Relaxed structures from a DFT study of a vacancy of Al in Al2O3 (C2/m); on the Al site with 4 O at a mean 1.77 Å

They can include metastable forms, forms that only their symmetry keeps from distorting, and reference structures, such as a clean host or a free molecule. Many lattices were held, and may come from another functional. Learned potentials proposed many of the starting structures, and made any amorphous part.

A supercell with the defect (75 Al and 114 O atoms, charge +2, net moment 3 μB), relaxed in HSE06:
189
Lattice="1.3533 11.64 -5.4554 -10.4556 5.82 -5.4297 3.1978 7.275 10.8979" pbc="T T T"
Al -8.372 14.599 -9.274
O -8.075 11.614 -7.563
O -8.054 14.555 -7.559
O -8.03 17.435 -7.519
Al -5.217 16.002 -7.068
Al -5.214 13.084 -7.047
O -4.254 11.646 -6.769
O -4.288 14.548 -6.778
Al -8.383 10.157 -6.428
Al -8.353 13.074 -6.435
Al -2.47 14.559 -6.425
Al -8.357 15.953 -6.369
O -6.521 10.163 -5.83
O -6.523 13.084 -5.807
O -6.524 16.022 -5.834
O -6.519 18.889 -5.837
O -0.599 11.607 -5.641
Al 1.314 11.642 -5.4
O -8.485 8.675 -5.128
O -2.639 10.178 -5.07
O -8.514 11.611 -5.069
O -2.623 13.098 -5.071
O -2.603 16.013 -5.079
O -8.499 14.539 -5.049
Al -6.687 11.632 -4.455
Al -6.665 5.813 -4.417
Al -6.649 8.731 -4.45
Al -0.889 10.195 -4.418
Al -0.837 13.081 -4.413
Al -6.67 14.532 -4.434
Al -6.664 17.453 -4.449
Al -6.654 20.334 -4.435
O 1.066 10.181 -4.319
O -4.829 8.72 -4.114
O -4.858 11.637 -4.114
O -4.839 14.553 -4.127
O -4.827 17.469 -4.129
Al -3.878 7.271 -3.829
Al -3.922 10.186 -3.825
Al -3.919 13.09 -3.832
Al -3.895 16.01 -3.84
O -6.992 4.372 -3.319
O -6.981 7.266 -3.329
O -1.061 8.75 -3.299
O -6.987 10.17 -3.327
O -6.996 13.083 -3.292
O -1.068 14.542 -3.306
O -6.969 16.001 -3.327
O -6.965 18.918 -3.312
O -6.932 21.865 -3.32
O -1.116 11.629 -3.249
O -3.455 4.358 -2.128
O -3.469 7.272 -2.122
O -3.514 10.186 -2.118
O -3.509 13.092 -2.128
O -3.498 16.012 -2.131
O -3.494 18.94 -2.129
Al -0.878 2.973 -1.687
Al -0.659 5.821 -1.604
Al -6.559 7.262 -1.62
Al -0.659 8.73 -1.594
Al -6.535 10.162 -1.644
Al -0.666 11.637 -1.576
Al -6.58 13.099 -1.589
Al -0.661 14.544 -1.607
Al -6.542 16.028 -1.637
Al -0.665 17.459 -1.604
Al -6.551 18.948 -1.605
Al -6.627 21.88 -1.585
O 0.214 4.301 -1.338
O -5.627 5.81 -1.327
O 0.27 7.274 -1.304
O -5.627 8.711 -1.321
O 0.297 10.192 -1.34
O -5.663 11.637 -1.281
O 0.292 13.084 -1.342
O -5.649 14.555 -1.309
O 0.276 16.002 -1.311
O -5.627 17.484 -1.323
O -5.653 20.427 -1.325
O -5.639 23.279 -1.061
Al -3.782 5.818 -0.985
Al -3.783 8.721 -0.985
Al -3.791 11.639 -0.989
Al 2.1 13.111 -0.965
Al -3.788 14.556 -1.004
Al -3.788 17.477 -1
Al -3.803 20.39 -0.985
O -2.021 2.933 -0.361
O -1.947 5.817 -0.353
O -1.952 8.743 -0.353
O -7.859 10.132 -0.413
O -1.957 14.547 -0.368
O -1.962 17.465 -0.365
O -1.959 11.64 -0.345
O -7.838 13.092 -0.226
O -3.937 7.277 0.377
O -3.955 10.198 0.386
O 1.955 11.642 0.387
O -3.951 13.097 0.359
O 1.973 14.562 0.356
O -3.944 16.005 0.367
O -3.948 18.934 0.369
O -3.902 21.844 0.375
Al -7.962 11.469 0.827
O -0.329 1.453 1.042
Al -2.099 4.356 1.008
Al -2.103 7.267 1.011
Al -2.111 10.181 1.015
Al -2.112 13.095 1.003
Al -2.111 16.013 0.995
Al -2.118 18.919 1.001
O -0.245 4.308 1.335
O -6.177 8.737 1.319
O -0.259 10.171 1.335
O -0.265 13.102 1.308
O -6.193 14.58 1.303
O -0.262 16.017 1.32
O -6.167 17.49 1.315
O -0.271 18.92 1.333
O -6.147 20.426 1.337
O -0.259 7.252 1.352
O -6.228 11.658 1.372
Al 0.669 2.79 1.557
Al 0.663 5.779 1.631
Al -5.234 7.279 1.616
Al 0.668 8.709 1.644
Al -5.246 10.192 1.623
Al 0.658 11.641 1.615
Al -5.255 13.114 1.561
Al 0.667 14.557 1.604
Al -5.24 16.036 1.59
Al 0.665 17.467 1.634
Al -5.239 18.951 1.618
O -2.405 5.81 2.145
O -2.413 8.726 2.147
O -2.407 11.642 2.148
O -2.407 14.556 2.138
O -2.432 17.46 2.137
O -2.425 20.369 2.144
O -4.832 13.11 3.245
O 1.039 2.857 3.281
O -4.858 10.219 3.327
O 1.081 11.655 3.311
O 1.079 14.565 3.307
O -4.92 15.95 3.315
O 1.118 17.479 3.325
O 1.113 20.376 3.328
O 1.075 5.816 3.354
O 1.078 8.717 3.362
Al -1.988 11.646 3.848
Al -1.919 14.556 3.819
Al -2.007 17.476 3.842
Al -2.014 8.727 3.853
O -1.069 10.181 4.146
O -1.04 13.089 4.121
O -1.052 16.032 4.116
O -1.079 7.271 4.161
Al 0.746 4.312 4.384
Al 0.762 10.222 4.43
Al -5.067 11.66 4.447
Al -4.871 14.525 4.422
Al 0.739 7.273 4.499
Al 0.783 13.114 4.451
Al 0.763 16.015 4.456
Al 0.824 18.92 4.464
O 2.603 10.218 5.026
O -3.308 8.745 5.092
O -3.297 11.684 5.087
O 2.611 13.121 5.073
O -3.206 14.541 5.079
O 2.554 16.004 5.089
O -5.409 13.184 5.588
O 0.618 11.658 5.802
O 0.608 14.553 5.819
O 0.663 5.868 5.894
O 0.652 8.701 5.892
Al 2.475 8.904 6.333
Al 2.453 11.732 6.413
Al 2.457 14.59 6.446
Al -3.455 10.177 6.464
O -1.616 10.193 6.783
O -1.621 13.091 6.787
Al -0.698 8.736 7.09
Al -0.67 11.647 7.062
O 2.122 10.274 7.499
O 2.156 13.136 7.58
O 2.503 7.766 8.171
O 2.952 8.437 9.217

A supercell with the defect (75 Al and 114 O atoms, charge +2, net moment 1 μB), relaxed in HSE06:
189
Lattice="1.3533 11.64 -5.4554 -10.4556 5.82 -5.4297 3.1978 7.275 10.8979" pbc="T T T"
Al -8.371 14.596 -9.274
O -8.076 11.612 -7.563
O -8.055 14.554 -7.558
O -8.033 17.433 -7.522
Al -5.219 16.001 -7.069
Al -5.216 13.083 -7.047
O -4.256 11.645 -6.769
O -4.29 14.547 -6.778
Al -8.384 10.156 -6.428
Al -8.355 13.073 -6.435
Al -2.472 14.558 -6.425
Al -8.359 15.952 -6.369
O -6.522 10.161 -5.83
O -6.525 13.083 -5.807
O -6.525 16.021 -5.835
O -6.52 18.888 -5.838
O -0.601 11.605 -5.641
Al 1.311 11.641 -5.403
O -8.486 8.674 -5.129
O -2.641 10.177 -5.071
O -8.516 11.61 -5.069
O -2.625 13.097 -5.071
O -2.605 16.012 -5.079
O -8.501 14.538 -5.05
Al -6.689 11.631 -4.455
Al -6.667 5.812 -4.418
Al -6.651 8.73 -4.45
Al -0.891 10.194 -4.418
Al -0.839 13.08 -4.413
Al -6.672 14.531 -4.434
Al -6.665 17.452 -4.45
Al -6.655 20.333 -4.436
O 1.066 10.181 -4.317
O -4.83 8.719 -4.114
O -4.86 11.636 -4.114
O -4.841 14.552 -4.127
O -4.828 17.468 -4.13
Al -3.88 7.27 -3.829
Al -3.924 10.185 -3.825
Al -3.921 13.089 -3.832
Al -3.897 16.009 -3.841
O -6.995 4.372 -3.319
O -6.983 7.264 -3.329
O -1.064 8.749 -3.299
O -6.99 10.169 -3.327
O -6.999 13.082 -3.292
O -1.07 14.541 -3.306
O -6.971 16 -3.327
O -6.968 18.918 -3.313
O -6.933 21.865 -3.32
O -1.117 11.628 -3.249
O -3.455 4.357 -2.128
O -3.47 7.271 -2.122
O -3.515 10.185 -2.119
O -3.51 13.091 -2.128
O -3.499 16.011 -2.132
O -3.495 18.939 -2.129
Al -0.881 2.972 -1.688
Al -0.661 5.82 -1.604
Al -6.561 7.261 -1.621
Al -0.661 8.728 -1.594
Al -6.537 10.161 -1.645
Al -0.667 11.635 -1.576
Al -6.582 13.098 -1.589
Al -0.663 14.543 -1.607
Al -6.544 16.027 -1.637
Al -0.667 17.458 -1.604
Al -6.552 18.947 -1.606
Al -6.628 21.88 -1.584
O 0.212 4.3 -1.338
O -5.628 5.809 -1.327
O 0.268 7.273 -1.305
O -5.629 8.71 -1.322
O 0.295 10.19 -1.341
O -5.665 11.636 -1.282
O 0.291 13.082 -1.343
O -5.651 14.554 -1.31
O 0.274 16.001 -1.311
O -5.629 17.482 -1.324
O -5.654 20.426 -1.325
O -5.64 23.276 -1.058
Al -3.783 5.817 -0.985
Al -3.785 8.72 -0.985
Al -3.793 11.638 -0.989
Al 2.099 13.109 -0.966
Al -3.79 14.555 -1.004
Al -3.789 17.476 -1
Al -3.804 20.389 -0.985
O -2.023 2.932 -0.361
O -1.949 5.816 -0.353
O -1.954 8.741 -0.354
O -7.861 10.131 -0.413
O -1.958 14.546 -0.368
O -1.964 17.464 -0.365
O -1.961 11.638 -0.345
O -7.84 13.091 -0.226
O -3.939 7.276 0.377
O -3.957 10.197 0.386
O 1.953 11.641 0.385
O -3.953 13.096 0.358
O 1.971 14.561 0.355
O -3.945 16.004 0.367
O -3.949 18.933 0.368
O -3.903 21.842 0.375
Al -7.964 11.469 0.828
O -0.33 1.452 1.04
Al -2.101 4.355 1.008
Al -2.104 7.266 1.011
Al -2.113 10.18 1.014
Al -2.114 13.094 1.002
Al -2.112 16.012 0.994
Al -2.119 18.918 1.001
O -0.247 4.306 1.335
O -6.179 8.736 1.318
O -0.261 10.17 1.334
O -0.267 13.101 1.308
O -6.194 14.58 1.302
O -0.263 16.016 1.319
O -6.169 17.489 1.314
O -0.272 18.919 1.333
O -6.148 20.425 1.336
O -0.261 7.251 1.351
O -6.229 11.657 1.37
Al 0.667 2.788 1.556
Al 0.661 5.778 1.63
Al -5.236 7.278 1.616
Al 0.667 8.708 1.643
Al -5.247 10.191 1.622
Al 0.657 11.64 1.614
Al -5.257 13.113 1.56
Al 0.665 14.556 1.603
Al -5.242 16.035 1.59
Al 0.663 17.466 1.634
Al -5.24 18.95 1.618
O -2.407 5.809 2.144
O -2.415 8.725 2.147
O -2.408 11.641 2.147
O -2.41 14.555 2.138
O -2.434 17.46 2.137
O -2.427 20.368 2.144
O -4.835 13.109 3.245
O 1.038 2.856 3.28
O -4.86 10.218 3.327
O 1.08 11.654 3.31
O 1.078 14.564 3.306
O -4.921 15.949 3.315
O 1.116 17.478 3.324
O 1.111 20.375 3.328
O 1.073 5.815 3.354
O 1.076 8.715 3.361
Al -1.99 11.645 3.848
Al -1.92 14.555 3.818
Al -2.009 17.475 3.842
Al -2.016 8.726 3.853
O -1.071 10.18 4.146
O -1.041 13.088 4.121
O -1.053 16.031 4.116
O -1.081 7.27 4.161
Al 0.745 4.311 4.384
Al 0.76 10.221 4.429
Al -5.07 11.66 4.447
Al -4.872 14.524 4.422
Al 0.738 7.272 4.499
Al 0.781 13.113 4.45
Al 0.762 16.014 4.456
Al 0.822 18.919 4.464
O 2.601 10.217 5.026
O -3.309 8.744 5.092
O -3.299 11.683 5.087
O 2.609 13.12 5.073
O -3.206 14.54 5.079
O 2.553 16.004 5.09
O -5.411 13.184 5.587
O 0.616 11.658 5.801
O 0.606 14.552 5.818
O 0.661 5.867 5.893
O 0.65 8.7 5.891
Al 2.473 8.903 6.334
Al 2.451 11.731 6.412
Al 2.455 14.589 6.445
Al -3.456 10.176 6.463
O -1.618 10.192 6.783
O -1.622 13.089 6.786
Al -0.699 8.735 7.09
Al -0.671 11.646 7.062
O 2.119 10.274 7.498
O 2.154 13.135 7.579
O 2.495 7.765 8.163
O 2.944 8.434 9.211
